Relaxed structures from a DFT study of F on O's site in amorphous In-Ga-Zn oxide (In:Ga:Zn = 1:1:2)

They can include metastable forms and reference structures, such as a clean host or a free molecule. Learned potentials proposed many of the starting structures, and made any amorphous part.

A periodic cell (FGa18In18O89Zn36, charge +1), relaxed in r2SCAN:
162
Lattice="12.7859 0 0 0 12.7859 0 0 0 12.7859" pbc="T T T"
O 5.907 6.319 0.034
O 11.027 7.522 0.031
Ga 12.672 8.379 0.172
In 4.877 10.253 0.197
Zn 11.124 11.449 0.299
O 12.677 10.207 0.498
O 4.904 12.326 0.528
In 11.484 2.258 0.573
Zn 8.466 3.105 0.626
Zn 7.276 7.671 0.741
O 6.879 9.675 0.697
O 9.68 10.217 0.728
O 2.863 4.98 0.759
In 10.38 5.537 0.915
O 6.62 2.643 0.998
O 7.957 12.606 1.014
In 0.816 5.363 1.211
O 1.419 12.689 1.219
O 11.175 0.301 1.35
O 0.805 7.459 1.45
Ga 1.294 10.885 1.446
Zn 6.318 0.707 1.535
O 3.08 10.373 1.499
Ga 8.127 10.861 1.476
O 10.082 3.457 1.617
O 8.934 7 1.64
Zn 10.075 8.577 1.638
In 4.567 6.559 1.695
O 0.332 2.606 1.922
Ga 3.189 3.903 2.426
Zn 4.104 11.947 2.449
O 11.811 5.566 2.463
O 6.328 7.376 2.564
O 4.772 4.734 2.667
In 1.458 1.106 2.948
O 3.286 2.153 2.857
Zn 6.287 3.572 2.932
Ga 10.941 0.364 3.127
O 1.62 4.648 3.12
Zn 7.953 6.274 3.182
Zn 12.427 7.249 3.16
O 3.255 7.357 3.153
O 11.189 8.687 3.204
O 1 10.31 3.189
O 8.06 10.264 3.248
O 5.564 0.232 3.265
Zn 12.471 3.792 3.295
O 7.955 4.408 3.341
In 3.023 9.38 3.441
Zn 9.601 3.479 3.534
O 4.995 10.217 3.45
O 9.528 1.42 3.643
Ga 12.142 10.052 3.95
O 10.818 11.442 3.925
O 2.847 12.595 3.946
In 6.468 8.802 4.033
O 12.436 0.975 4.08
Zn 2.151 6.185 4.184
Ga 4.312 1.268 4.417
O 5.642 2.64 4.551
O 11.15 3.879 4.643
Ga 9.145 10.849 4.579
Zn 6.045 11.619 4.707
O 8.101 7.413 4.804
O 0.4 6.651 4.921
Ga 8.886 1.153 5.309
F 3.158 4.958 5.43
Zn 11.585 5.504 5.538
O 2.888 9.678 5.512
O 8.243 12.252 5.488
O 12.558 9.591 5.684
O 6.776 10.008 5.715
Zn 2.996 11.624 5.689
O 4.821 12.56 5.836
Ga 12.18 1.135 5.875
O 5.142 7.509 5.891
O 3.361 1.885 5.959
O 8.091 2.654 5.976
Ga 6.307 3.151 6.147
Zn 9.404 8.098 6.127
O 9.716 10.021 6.134
Zn 7.082 6.529 6.156
O 10.4 1.384 6.468
Zn 4.566 5.798 6.585
In 0.422 7.882 6.649
O 6.345 4.907 6.7
O 11.024 7.166 6.658
Ga 3.772 8.563 6.652
O 0.559 2.241 6.794
O 12.738 12.441 6.768
Zn 9.505 3.432 6.908
In 2.532 3.43 6.95
In 11.642 10.763 7.095
O 10.93 4.554 7.232
O 2.4 7.481 7.278
Zn 8.492 11.315 7.281
Ga 6.552 9.243 7.369
In 4.321 0.714 7.628
O 7.761 7.803 7.553
O 2.644 11.95 7.645
O 1.056 4.737 7.672
O 5.716 2.382 7.762
Zn 1.253 0.667 7.964
O 4.821 9.269 7.995
O 3.831 4.88 8.118
In 12.36 3.381 8.25
O 10.226 11.562 8.373
In 9.976 0.844 8.526
O 0.313 9.923 8.5
O 7.93 0.277 8.568
O 2.793 1.985 8.606
In 10.998 6.178 8.576
O 7.368 10.4 8.552
O 9.118 2.795 8.799
O 0.076 7.152 8.774
In 2.14 6.034 8.875
Ga 1.742 11.035 9.028
O 11.788 1.55 9.185
In 7.12 2.103 9.248
Zn 5.392 4.721 9.308
O 5.157 12.457 9.324
Zn 7.785 7.286 9.417
Zn 4.553 10.486 9.467
Ga 6.948 11.828 9.697
O 9.408 6.191 9.847
Ga 12.545 8.706 9.791
O 1.065 12.565 9.799
O 11.522 4.394 9.912
O 6.144 6.395 9.961
O 10.761 8.99 10.066
O 2.807 10.092 10.146
Zn 10.101 10.821 10.214
Ga 3.078 2.637 10.284
O 7.153 3.861 10.45
O 1.866 4.052 10.499
Ga 12.366 0.477 10.585
In 9.501 3.924 10.569
O 3.121 6.667 10.595
O 4.527 3.713 10.873
O 8.38 11.523 10.936
O 5.779 10.607 11.007
O 6.669 1.139 11.134
Zn 0.114 3.798 11.173
Zn 5.019 7.247 11.239
O 11.14 12.117 11.244
Zn 9.887 7.69 11.263
O 0.693 8.336 11.305
Zn 2.602 8.513 11.263
Zn 4.916 0.166 11.417
O 7.982 8.008 11.361
O 3.305 1.294 11.499
Zn 7.208 5.59 11.561
Zn 7.556 9.851 11.569
Zn 3.198 5.026 11.674
O 0.141 1.78 11.805
O 9.588 2.132 11.945
Zn 6.001 2.907 11.938
Zn 8.489 0.455 12.025
O 8.851 4.886 12.348
Zn 1.799 0.902 12.489
O 4.11 8.389 12.502
O 12.14 4.504 12.752

A periodic cell (FGa18In18O89Zn36, charge +1), relaxed in HSE06:
162
Lattice="12.7859 0 0 0 12.7859 0 0 0 12.7859" pbc="T T T"
O 11.032 7.523 0.019
O 5.891 6.335 0.053
Ga 12.678 8.374 0.155
In 4.882 10.26 0.211
Zn 11.149 11.441 0.308
O 12.702 10.194 0.513
In 11.48 2.244 0.589
Zn 8.473 3.113 0.622
O 4.899 12.315 0.55
Zn 7.284 7.683 0.734
O 6.883 9.688 0.692
O 9.695 10.218 0.741
O 2.838 4.934 0.751
In 10.389 5.537 0.904
O 6.628 2.627 0.99
O 7.957 12.6 1.01
In 0.814 5.365 1.206
O 1.445 12.667 1.242
O 11.187 0.296 1.366
O 0.803 7.444 1.425
Zn 6.322 0.693 1.544
O 3.093 10.356 1.521
Ga 1.309 10.865 1.473
Ga 8.144 10.862 1.469
O 10.093 3.46 1.606
O 8.944 7 1.628
Zn 10.095 8.573 1.638
In 4.611 6.53 1.749
O 0.312 2.582 1.938
Ga 3.165 3.892 2.408
O 11.808 5.574 2.448
Zn 4.086 11.966 2.451
O 6.345 7.392 2.572
O 4.754 4.706 2.667
O 3.264 2.154 2.864
Zn 6.286 3.562 2.937
In 1.452 1.102 2.951
Ga 10.963 0.362 3.14
O 1.608 4.65 3.105
Zn 12.436 7.25 3.144
O 3.256 7.348 3.131
Zn 7.975 6.282 3.184
O 11.207 8.69 3.206
O 1.017 10.278 3.205
O 8.087 10.281 3.248
O 5.551 0.237 3.272
Zn 12.458 3.805 3.283
O 7.954 4.414 3.304
In 3.06 9.364 3.446
O 5.017 10.205 3.446
Zn 9.593 3.475 3.522
O 9.551 1.413 3.65
O 10.841 11.44 3.934
In 6.525 8.837 4.006
Ga 12.156 10.045 3.963
O 2.837 12.607 3.952
O 12.45 0.972 4.1
Zn 2.147 6.176 4.177
Ga 4.303 1.275 4.423
O 5.644 2.632 4.555
O 11.133 3.899 4.633
Ga 9.166 10.865 4.585
Zn 6.008 11.614 4.704
O 8.1 7.428 4.802
O 0.398 6.658 4.919
Ga 8.905 1.161 5.312
F 3.12 4.952 5.447
Zn 11.568 5.51 5.536
O 2.924 9.677 5.5
O 8.28 12.262 5.498
O 12.553 9.589 5.702
O 6.773 10.013 5.709
Zn 2.987 11.625 5.69
O 4.807 12.574 5.833
Ga 12.189 1.143 5.888
O 5.113 7.485 5.902
O 3.365 1.906 5.971
O 8.108 2.663 5.958
Ga 6.324 3.149 6.137
Zn 9.395 8.107 6.138
O 9.725 10.026 6.136
Zn 7.038 6.577 6.154
O 10.412 1.401 6.475
O 6.351 4.909 6.649
Zn 4.571 5.755 6.564
In 0.398 7.872 6.644
O 11.009 7.154 6.662
Ga 3.771 8.557 6.659
O 0.555 2.246 6.821
O 12.728 12.447 6.774
Zn 9.511 3.434 6.919
In 2.533 3.424 6.984
In 11.644 10.774 7.098
O 10.946 4.552 7.244
O 2.372 7.509 7.284
Zn 8.505 11.326 7.285
Ga 6.551 9.271 7.369
In 4.33 0.731 7.614
O 7.741 7.822 7.558
O 2.634 11.958 7.639
O 1.07 4.719 7.72
O 5.74 2.386 7.755
Zn 1.264 0.671 7.963
O 4.825 9.269 7.991
O 3.826 4.883 8.121
In 12.357 3.384 8.268
O 10.235 11.584 8.364
In 9.981 0.86 8.517
O 0.289 9.941 8.51
O 7.355 10.433 8.544
O 7.95 0.303 8.571
O 2.816 1.976 8.612
In 10.996 6.168 8.578
O 9.115 2.808 8.805
O 0.055 7.16 8.759
In 2.151 6.057 8.851
Ga 1.724 11.047 9.014
O 11.768 1.566 9.206
In 7.126 2.113 9.243
Zn 5.355 4.714 9.342
O 5.168 12.466 9.27
Zn 7.775 7.267 9.415
Zn 4.552 10.52 9.443
Ga 6.953 11.868 9.687
O 9.411 6.197 9.836
Ga 12.528 8.71 9.781
O 1.05 12.572 9.789
O 11.51 4.387 9.922
O 6.144 6.366 9.983
O 10.754 8.997 10.067
O 2.805 10.103 10.1
Zn 10.106 10.835 10.205
Ga 3.075 2.595 10.303
O 7.159 3.833 10.48
O 1.856 3.986 10.528
Ga 12.356 0.477 10.584
In 9.499 3.916 10.578
O 3.1 6.645 10.59
O 4.517 3.681 10.881
O 8.38 11.525 10.921
O 5.756 10.696 11.015
O 6.664 1.109 11.101
Zn 0.099 3.776 11.186
Zn 5.008 7.237 11.243
Zn 2.597 8.53 11.217
Zn 9.871 7.705 11.259
O 7.965 8.03 11.349
O 0.688 8.353 11.286
O 11.158 12.101 11.25
Zn 4.92 0.116 11.415
O 3.304 1.243 11.499
Zn 7.518 9.873 11.55
Zn 7.196 5.575 11.579
Zn 3.167 4.995 11.666
O 0.125 1.755 11.827
O 9.587 2.132 11.946
Zn 5.999 2.865 11.933
Zn 8.48 0.451 12.02
O 8.863 4.894 12.341
O 4.115 8.45 12.426
Zn 1.788 0.882 12.499
O 12.148 4.506 12.762

A periodic cell (FGa18In18O89Zn36, charge -1), relaxed in r2SCAN:
162
Lattice="12.7859 0 0 0 12.7859 0 0 0 12.7859" pbc="T T T"
O 11.034 7.559 0.042
O 5.907 6.334 0.058
Ga 12.692 8.395 0.146
In 4.876 10.267 0.166
Zn 11.127 11.434 0.286
In 11.467 2.229 0.528
O 12.689 10.208 0.509
O 4.845 12.333 0.506
O 2.903 4.929 0.676
O 6.869 9.685 0.703
Zn 7.29 7.681 0.772
O 9.676 10.227 0.783
In 10.446 5.57 0.916
O 6.561 2.606 0.968
Zn 8.298 3.455 1.031
O 7.929 12.592 1.023
In 0.879 5.405 1.151
O 1.472 12.666 1.156
O 11.175 0.276 1.347
O 0.867 7.492 1.4
Zn 6.277 0.694 1.51
O 3.09 10.313 1.522
Ga 1.315 10.869 1.453
Ga 8.109 10.856 1.526
O 10.152 3.47 1.615
In 4.578 6.509 1.742
O 8.947 7.002 1.704
Zn 10.087 8.579 1.671
O 0.339 2.571 1.869
Ga 3.181 3.837 2.322
O 11.893 5.602 2.418
Zn 4.077 11.864 2.462
O 4.763 4.647 2.626
O 6.328 7.343 2.602
O 3.308 2.102 2.802
In 1.463 1.078 2.899
O 7.98 4.324 2.988
Ga 10.918 0.346 3.12
Zn 6.22 3.524 3.106
O 1.652 4.618 3.057
O 5.54 0.14 3.229
Zn 12.504 3.809 3.218
Zn 7.936 6.237 3.236
O 3.191 7.239 3.152
Zn 12.554 7.255 3.16
O 11.249 8.651 3.195
O 1 10.295 3.197
O 8.016 10.263 3.297
In 3 9.268 3.46
O 4.969 10.114 3.511
O 9.524 1.423 3.641
Zn 9.655 3.458 3.56
O 10.793 11.424 3.933
O 2.823 12.556 3.925
O 12.447 0.925 4.034
Ga 12.131 10.046 3.959
In 6.379 8.669 4.184
Ga 4.327 1.194 4.407
Zn 2.228 5.909 4.407
O 5.754 2.441 4.627
O 11.211 3.916 4.587
Ga 9.105 10.875 4.616
Zn 6.043 11.566 4.694
O 0.404 6.614 4.921
O 7.973 7.232 4.943
Ga 8.904 1.234 5.345
F 5.816 4.944 5.266
Zn 11.483 5.524 5.54
O 2.887 9.638 5.53
O 8.221 12.31 5.493
O 12.535 9.592 5.699
Zn 2.96 11.588 5.679
Ga 12.201 1.079 5.832
O 6.777 9.993 5.758
O 4.795 12.524 5.81
O 3.307 1.874 5.869
O 8.172 2.796 5.914
O 5.101 7.468 5.918
Zn 4.04 5.753 5.956
Ga 6.367 3.254 6.178
Zn 9.29 8.075 6.172
O 9.673 10.013 6.155
O 10.439 1.207 6.416
Zn 6.871 6.427 6.428
O 10.967 7.173 6.647
In 0.385 7.852 6.634
O 0.521 2.276 6.707
In 2.483 3.537 6.711
Ga 3.764 8.546 6.714
O 0.044 12.413 6.729
In 11.626 10.801 7.089
O 10.728 4.577 7.222
Zn 8.909 3.993 7.282
Zn 8.47 11.4 7.295
O 7.06 4.731 7.442
O 2.342 7.571 7.377
Ga 6.566 9.313 7.452
In 4.3 0.757 7.568
O 7.718 7.844 7.634
O 2.653 11.976 7.627
O 5.701 2.401 7.725
O 0.994 4.745 7.661
O 3.91 4.997 7.848
Zn 1.268 0.743 7.933
O 4.824 9.282 8.034
In 12.225 3.39 8.114
O 10.218 11.619 8.364
O 7.909 0.35 8.544
In 9.954 0.923 8.46
O 2.781 2.077 8.482
O 0.277 9.998 8.53
In 10.982 6.172 8.594
O 7.358 10.505 8.594
In 2.202 5.979 8.817
O 0.025 7.183 8.756
O 9.107 2.817 8.871
Zn 5.527 4.842 8.946
Ga 1.726 11.092 9.01
O 11.809 1.54 9.105
In 7.086 2.176 9.253
O 5.127 12.518 9.285
Zn 7.811 7.292 9.485
Zn 4.551 10.575 9.452
Ga 12.522 8.734 9.771
Ga 6.952 11.957 9.755
O 1.111 12.646 9.785
O 11.513 4.359 9.88
O 9.433 6.219 9.919
O 6.19 6.349 9.998
O 10.745 9.03 10.082
O 2.805 10.153 10.124
Ga 3.133 2.68 10.164
Zn 10.107 10.873 10.195
O 1.924 4.093 10.447
Ga 12.366 0.513 10.544
O 3.159 6.666 10.539
O 7.304 3.771 10.636
O 4.631 3.726 10.675
In 9.545 3.845 10.713
O 5.794 10.71 11.002
O 8.42 11.581 10.957
O 6.689 1.061 11.083
Zn 0.157 3.817 11.106
Zn 5.047 7.244 11.222
Zn 2.611 8.518 11.155
O 11.254 12.06 11.231
Zn 9.884 7.73 11.28
O 0.697 8.357 11.271
Zn 4.883 0.179 11.398
O 3.324 1.377 11.447
O 7.979 8.072 11.398
Zn 3.317 5.005 11.593
Zn 7.183 5.521 11.587
Zn 7.573 9.925 11.581
O 0.164 1.808 11.763
O 9.786 2.037 11.872
Zn 6.008 2.878 11.911
Zn 8.53 0.528 12.085
Zn 1.813 0.916 12.423
O 8.857 4.918 12.448
O 4.121 8.444 12.387
O 12.196 4.562 12.691

A periodic cell (FGa18In18O89Zn36, charge -1), relaxed in HSE06:
162
Lattice="12.7859 0 0 0 12.7859 0 0 0 12.7859" pbc="T T T"
O 11.047 7.583 0.037
O 5.891 6.348 0.07
Ga 12.699 8.418 0.132
In 4.892 10.284 0.207
Zn 11.127 11.425 0.291
In 11.434 2.189 0.545
O 12.721 10.234 0.5
O 4.82 12.352 0.451
O 2.887 4.907 0.662
O 6.872 9.691 0.711
Zn 7.301 7.681 0.783
O 9.683 10.221 0.792
In 10.476 5.579 0.886
O 6.576 2.584 0.966
Zn 8.308 3.471 1.023
O 7.923 12.571 1.035
In 0.901 5.46 1.146
O 1.642 12.666 1.227
O 11.223 0.249 1.387
O 0.874 7.527 1.388
Zn 6.275 0.668 1.514
O 3.109 10.348 1.548
Ga 8.123 10.84 1.545
Ga 1.319 10.862 1.487
O 10.175 3.486 1.601
O 8.975 6.988 1.694
Zn 10.104 8.574 1.685
In 4.632 6.475 1.799
O 0.29 2.555 1.871
Zn 3.802 12.186 2.227
Ga 3.159 3.83 2.288
O 11.902 5.637 2.394
O 4.753 4.602 2.613
O 6.38 7.293 2.617
O 3.268 2.094 2.757
In 1.403 1.131 2.941
O 7.978 4.296 2.971
O 1.641 4.618 3.029
Zn 6.219 3.483 3.087
O 3.207 7.237 3.124
O 5.404 0.1 3.163
Ga 10.92 0.326 3.152
Zn 12.472 3.854 3.177
Zn 7.983 6.206 3.228
Zn 12.566 7.273 3.158
O 11.267 8.666 3.204
O 1.01 10.28 3.213
O 8.066 10.244 3.303
In 3.073 9.272 3.435
Zn 9.652 3.438 3.545
O 5.052 9.952 3.497
O 9.53 1.41 3.648
O 2.745 12.611 3.948
Ga 12.144 10.047 3.983
O 10.806 11.418 3.966
O 12.423 0.946 4.071
In 6.443 8.594 4.22
Ga 4.315 1.172 4.416
Zn 2.216 5.892 4.401
O 5.771 2.391 4.609
O 11.192 3.945 4.563
Ga 9.101 10.874 4.647
Zn 5.836 11.435 4.585
O 0.399 6.615 4.923
O 8.003 7.185 4.961
F 5.816 4.894 5.276
Ga 8.929 1.24 5.359
Zn 11.471 5.522 5.548
O 2.931 9.645 5.496
O 8.306 12.32 5.542
O 12.547 9.588 5.721
O 6.796 9.992 5.744
Zn 2.896 11.597 5.667
O 4.762 12.505 5.78
Ga 12.198 1.097 5.865
O 3.335 1.902 5.878
O 8.177 2.798 5.905
O 5.112 7.443 5.931
Zn 4.051 5.734 5.962
Ga 6.372 3.217 6.164
Zn 9.296 8.071 6.2
O 9.692 9.998 6.171
O 10.451 1.283 6.446
Zn 6.88 6.407 6.453
In 0.374 7.838 6.63
O 0.527 2.281 6.741
In 2.493 3.537 6.741
O 10.971 7.154 6.66
Ga 3.773 8.544 6.693
O 0.02 12.418 6.739
In 11.623 10.801 7.093
O 10.74 4.568 7.245
Zn 8.914 3.972 7.288
Zn 8.476 11.409 7.311
O 2.338 7.584 7.359
Ga 6.573 9.325 7.434
In 4.306 0.746 7.544
O 7.059 4.713 7.454
O 7.711 7.85 7.636
O 2.633 11.992 7.612
O 5.727 2.363 7.71
O 1.011 4.733 7.706
Zn 1.279 0.753 7.937
O 3.913 4.995 7.865
O 4.832 9.281 8.009
In 12.231 3.395 8.14
O 10.23 11.639 8.361
In 9.954 0.932 8.461
O 2.811 2.071 8.481
O 0.261 10.016 8.535
O 7.924 0.357 8.573
In 10.993 6.162 8.604
O 7.35 10.509 8.59
O 0.014 7.197 8.747
In 2.227 6 8.797
O 9.098 2.812 8.889
Zn 5.536 4.846 8.958
Ga 1.713 11.106 8.994
O 11.785 1.563 9.136
O 5.128 12.509 9.249
In 7.085 2.173 9.254
Zn 4.561 10.561 9.442
Zn 7.813 7.295 9.488
Ga 12.515 8.744 9.763
Ga 6.95 11.957 9.752
O 1.091 12.653 9.771
O 11.495 4.349 9.901
O 9.449 6.251 9.909
O 6.195 6.351 10.014
O 10.751 9.053 10.09
O 2.801 10.163 10.078
Ga 3.132 2.672 10.165
Zn 10.112 10.895 10.191
Ga 12.362 0.516 10.547
O 1.915 4.06 10.462
O 3.148 6.666 10.533
O 7.304 3.759 10.647
O 4.627 3.714 10.681
In 9.537 3.821 10.724
O 5.787 10.746 11.005
O 8.415 11.576 10.956
O 6.67 1.056 11.064
Zn 0.15 3.821 11.131
Zn 2.61 8.543 11.129
Zn 5.042 7.253 11.234
O 11.251 12.074 11.244
Zn 4.853 0.161 11.336
Zn 9.884 7.753 11.277
O 0.696 8.383 11.259
O 3.301 1.365 11.439
O 7.975 8.081 11.404
Zn 3.3 4.994 11.579
Zn 7.182 5.526 11.591
Zn 7.548 9.93 11.583
O 0.141 1.79 11.798
O 9.761 2.033 11.905
Zn 6.006 2.856 11.91
Zn 8.494 0.511 12.083
O 4.13 8.516 12.331
O 8.875 4.922 12.435
Zn 1.798 0.953 12.46
O 12.234 4.63 12.691
